Relaxed structures from a DFT study of a free-standing (100) film of 4 cation layers cut from anatase (I41/amd) TiO2; bare

They can include metastable forms, forms that only their symmetry keeps from distorting, and reference structures, such as a clean host or a free molecule. Many lattices were held, and may come from another functional. Learned potentials proposed many of the starting structures, and made any amorphous part.

A film (16 O and 8 Ti atoms), relaxed in r2SCAN+rVV10:
24
Lattice="3.7747 0 0 0 9.5298 0 0 0 19.9" pbc="T T F"
O 1.89 0.393 6.999
O 0.002 2.023 6.985
O 1.89 4.209 7.068
O 0.002 7.74 7.076
Ti 0.003 0.011 7.326
Ti 1.89 2.408 7.316
Ti 1.89 4.787 8.799
Ti 0.002 7.162 8.807
O 0.002 5.186 8.875
O 1.89 6.764 8.882
O 1.889 2.737 9.071
O 0.002 9.21 9.08
O 1.89 4.446 10.818
O 0.003 7.502 10.828
O 1.89 0.421 11.023
O 0.002 1.999 11.017
Ti 0.003 0.023 11.099
Ti 1.89 2.398 11.092
Ti 1.89 4.777 12.572
Ti 0.003 7.174 12.583
O 1.89 2.976 12.823
O 0.003 8.975 12.83
O 0.003 5.159 12.898
O 1.89 6.788 12.915
